Relaxed surfaces of GaTi3O12Tl9 (P1)

Miller indices refer to the conventional cell with roughly a = 12.9 Å, b = 7.6 Å, c = 10.0 Å, alpha = 90.0°, beta = 90.4°, gamma = 90.0°. A slab's termination, or an adsorbate's site, needn't be the most stable one. Unless it was free, the lattice is the bulk crystal's, which may come from another functional.

A (001) slab (4 Ga, 48 O, 12 Ti and 36 Tl atoms), relaxed in r2SCAN with the first 66 atoms held:
100
Lattice="7.6636 0 0 -0.0004 12.8155 0 0 0 36.4224" pbc="T T F"
O 3.834 3.886 11.838
O -0.001 3.893 11.85
Tl 3.832 1.349 12.376
Tl 0.004 1.361 12.363
O 1.915 8.351 12.829
O 5.751 8.425 12.783
Tl 1.875 10.765 12.839
Tl 5.808 10.867 12.918
Tl 1.925 4.396 13.463
Tl 5.741 4.393 13.476
O 1.901 2.029 13.876
O 5.766 2.03 13.88
Tl 0.029 7.31 13.888
Tl 3.806 7.374 13.953
O 0.022 10.53 14.633
O 3.814 10.574 14.657
O 0.002 0.845 15.599
O 3.832 0.885 15.561
Ti 1.92 1.33 15.56
Ti 5.746 1.329 15.563
Tl 5.857 9.216 15.945
Tl 1.798 9.261 15.916
Ti 3.829 11.741 16.026
Ga 0.003 11.786 16.03
O 1.946 12.212 16.12
O 5.72 12.205 16.095
O 1.92 2.568 16.851
O 5.747 2.553 16.864
Tl 1.917 5.045 17.3
Tl 5.752 5.05 17.315
O 3.842 10.707 17.537
O 7.655 10.667 17.545
Tl 0.039 8.085 18.411
Tl 3.794 8.128 18.359
Tl 0.009 1.994 18.482
Tl 3.827 2.008 18.498
O 0.029 4.425 18.862
O 3.808 4.432 18.857
Tl 1.87 11.301 19.123
Tl 5.802 11.391 19.058
O 1.909 8.816 19.68
O 5.759 8.871 19.809
Ti 0.004 5.176 20.514
Ti 3.834 5.179 20.511
O 1.918 5.727 20.537
O 5.75 5.69 20.484
Ga 1.928 7.617 21.088
Ti 5.744 7.643 21.099
O 3.868 7.11 21.169
O 7.632 7.107 21.179
O 0.001 3.934 21.8
O 3.835 3.927 21.787
Tl 0.005 1.402 22.313
Tl 3.833 1.39 22.326
O 5.752 8.467 22.732
O 1.916 8.393 22.779
Tl 1.876 10.807 22.788
Tl 5.81 10.909 22.867
Tl 1.926 4.437 23.413
Tl 5.742 4.434 23.426
O 1.902 2.07 23.825
O 5.768 2.072 23.83
Tl 0.03 7.351 23.838
Tl 3.807 7.415 23.903
O 0.023 10.571 24.583
O 3.815 10.616 24.606
Tl 5.753 3.761 7.681
Tl 1.94 5.613 7.842
Tl 0.033 9.08 8.386
O 3.892 4.591 8.901
O 7.607 4.604 8.9
Tl 3.767 10.033 9.133
O 1.926 8.736 9.71
O 5.733 8.75 9.835
O 1.918 5.703 10.529
Ti 3.852 5.177 10.589
Ti 7.647 5.177 10.589
O 5.748 5.633 10.7
Ga 1.927 7.574 11.113
Ti 5.739 7.571 11.148
O 3.852 7.061 11.326
O 7.645 7.071 11.294
O 0.004 0.923 25.483
Ti 1.896 1.444 25.506
Ti 5.774 1.439 25.505
O 3.835 1.042 25.697
Ti 3.831 11.829 25.925
Ga 0.007 11.876 25.878
O 5.721 12.295 26.037
Tl 1.776 9.285 26.112
Tl 5.883 9.272 26.109
O 1.947 12.31 26.072
O 1.823 2.793 26.669
O 5.849 2.784 26.676
Tl -0.001 4.348 26.843
O 0.002 10.905 27.498
O 3.839 10.897 27.483
Tl 3.835 2.648 28.061
Tl 1.865 11.883 28.692
Tl 5.806 11.883 28.688
